Relaxed surfaces of TiSi5O12 (C2)

Miller indices refer to the conventional cell with roughly a = 8.9 Å, b = 4.9 Å, c = 11.0 Å, beta = 89.5°. A slab's termination, or an adsorbate's site, needn't be the most stable one. Unless it was free, the lattice is the bulk crystal's, which may come from another functional.

A (101) slab (36 O, 15 Si and 3 Ti atoms), relaxed in r2SCAN with the first 20 atoms held:
54
Lattice="4.9184 0 0 0 14.0967 0 0 0 25.6041" pbc="T T F"
O 3.734 8.002 10.813
O 1.275 5.712 11.328
O 3.858 12.624 11.495
Si 1.363 1.14 12.262
Si 3.801 8.282 12.41
O 3.309 4.039 12.453
O 0.393 2.347 12.734
O 0.838 11.229 12.738
O 2.852 1.433 12.818
Ti 2.283 5.486 12.802
O 2.852 9.539 12.786
Si 4.805 12.534 12.802
O 0.393 8.625 12.87
O 0.838 13.839 12.866
Si 3.801 2.69 13.194
O 3.309 6.933 13.151
Si 1.363 9.832 13.342
O 3.858 12.445 14.109
O 1.275 5.26 14.276
O 3.734 2.969 14.791
O 0.551 9.667 8.291
O 2.91 2.366 8.414
O 0.954 6.79 9.038
O 0.26 4.189 9.202
Si 1.264 10.715 9.35
O 2.777 11.313 9.328
O 3.422 13.935 9.28
Si 3.713 3.514 9.351
O 2.76 4.815 9.42
O 0.354 12.046 9.431
Ti 0.23 8.362 9.619
Si 2.869 1.298 9.701
Si 1.271 5.354 9.736
Si 3.786 12.474 9.884
O 3.838 2.357 10.526
O 1.536 1.07 10.618
O 1.192 9.589 10.559
O 1.192 1.382 15.045
O 1.536 9.902 14.986
O 3.838 8.614 15.078
Si 3.786 12.594 15.721
Si 1.271 5.617 15.868
Si 2.869 9.674 15.903
Ti 0.23 2.61 15.986
O 2.76 6.157 16.184
O 0.354 13.023 16.173
Si 1.264 0.256 16.254
Si 3.713 7.458 16.253
O 3.422 11.134 16.324
O 2.777 13.755 16.276
O 0.26 6.782 16.402
O 0.954 4.181 16.566
O 2.91 8.606 17.19
O 0.551 1.305 17.313

A (11-2) slab (48 O, 20 Si and 4 Ti atoms), relaxed in r2SCAN with the first 33 atoms held:
72
Lattice="5.056 0 0 -0.3438 14.024 0 0 0 29.0558" pbc="T T F"
Si 1.349 5.764 12.219
Si 3.645 12.912 12.312
O 3.231 9.015 12.42
O 2.891 0.06 12.505
O 0.44 7.077 12.504
O 1.003 1.874 12.59
Si -0.059 3.086 12.733
O 2.829 6.074 12.791
Si 2.256 10.256 12.798
O 0.016 13.36 12.909
O 0.744 4.47 12.974
O 3.142 11.582 13.081
Si 1.487 0.458 13.199
Ti 3.873 7.504 13.156
O 4.051 2.813 14.015
O 1.393 9.925 14.122
O 1.688 0.555 14.8
O 3.92 7.829 14.933
Si 4.013 3.117 15.605
Si 1.253 10.266 15.698
O 0.839 6.369 15.806
O 3.104 4.43 15.891
O 0.155 11.438 15.891
O 3.324 13.252 15.976
Si 2.605 0.44 16.119
O 0.436 3.428 16.177
Si -0.136 7.61 16.184
O 2.68 10.714 16.295
O 3.408 1.824 16.36
Ti 1.481 4.858 16.542
O 0.75 8.936 16.467
Si 3.807 11.836 16.585
O 1.659 0.167 17.401
O 0.466 0.176 8.406
O 2.838 6.952 8.414
O 0.045 8.727 9.095
O 0.719 11.73 9.144
O 2.755 1.967 9.276
O 3.538 4.515 9.298
Si 3.621 8.13 9.309
Si 1.264 1.315 9.352
O 0.28 2.593 9.368
O 2.715 9.469 9.385
Si 2.839 5.905 9.709
Si 0.083 13.113 9.688
Ti 1.083 10.075 9.79
Si 3.858 3.025 9.852
O 1.309 0.188 10.552
O 1.512 5.543 10.591
O 3.681 7.055 10.572
O 3.881 12.716 10.67
O 3.972 3.124 11.468
O 1.194 10.397 11.564
O 3.949 7.365 17.493
O 4.044 11.886 18.214
O 1.272 10.715 18.315
O 1.696 5.136 18.365
Si 1.835 0.458 19.018
Si 3.86 7.841 19.065
Si 0.29 11.736 19.188
Si 2.966 5.053 19.31
O 3.381 0.588 19.377
O 0.312 8.251 19.428
O 1.039 1.774 19.459
O 2.765 8.94 19.512
Si 1.256 9.577 19.483
O 3.749 3.772 19.562
O 0.837 13.136 19.69
O 3.472 6.448 19.855
Ti 4.366 1.968 20.176
O 0.404 10.624 20.455
O 4.341 1.931 21.793
